Relaxed structures: Cu3Sn with Pd on 6 of 30 Cu sites and Al on 2 of 10 Sn sites

The cell and atoms relaxed within their starting symmetry. The learned potential PET-MAD chose the sites of any additives.

The crystal (Al2Cu24Pd6Sn8), relaxed in r2SCAN:
{"group": "Pm", "cell": {"a": 5.495, "b": 4.345, "c": 23.711, "beta": 95.82}, "sites": [["Al", "1a", 0.168, 0, 0.3328], ["Al", "1b", 0.6311, 0.5, 0.2666], ["Cu", "1a", 0.1742, 0, 0.8353], ["Cu", "1a", 0.2555, 0, 0.0356], ["Cu", "1a", 0.4635, 0, 0.4264], ["Cu", "1a", 0.559, 0, 0.6273], ["Cu", "1a", 0.5603, 0, 0.139], ["Cu", "1a", 0.6619, 0, 0.8324], ["Cu", "1a", 0.6843, 0, 0.3328], ["Cu", "1a", 0.7626, 0, 0.5344], ["Cu", "1a", 0.7836, 0, 0.0352], ["Cu", "1a", 0.8634, 0, 0.7404], ["Cu", "1a", 0.8696, 0, 0.2401], ["Cu", "1a", 0.9783, 0, 0.9427], ["Cu", "1b", 0.0224, 0.5, 0.5617], ["Cu", "1b", 0.0329, 0.5, 0.0632], ["Cu", "1b", 0.117, 0.5, 0.2667], ["Cu", "1b", 0.2241, 0.5, 0.97], ["Cu", "1b", 0.2356, 0.5, 0.4591], ["Cu", "1b", 0.3324, 0.5, 0.6571], ["Cu", "1b", 0.3347, 0.5, 0.1726], ["Cu", "1b", 0.4356, 0.5, 0.8652], ["Cu", "1b", 0.5362, 0.5, 0.5644], ["Cu", "1b", 0.6378, 0.5, 0.7716], ["Cu", "1b", 0.7532, 0.5, 0.9713], ["Cu", "1b", 0.9306, 0.5, 0.3591], ["Pd", "1a", 0.0586, 0, 0.6319], ["Pd", "1a", 0.3761, 0, 0.2406], ["Pd", "1a", 0.9725, 0, 0.4277], ["Pd", "1b", 0.1366, 0.5, 0.7657], ["Pd", "1b", 0.4241, 0.5, 0.3588], ["Pd", "1b", 0.8258, 0.5, 0.1723], ["Sn", "1a", 0.0682, 0, 0.1383], ["Sn", "1a", 0.2644, 0, 0.53], ["Sn", "1a", 0.3734, 0, 0.7308], ["Sn", "1a", 0.4739, 0, 0.9351], ["Sn", "1b", 0.5343, 0.5, 0.0697], ["Sn", "1b", 0.7277, 0.5, 0.4612], ["Sn", "1b", 0.8218, 0.5, 0.6667], ["Sn", "1b", 0.935, 0.5, 0.8685]]}
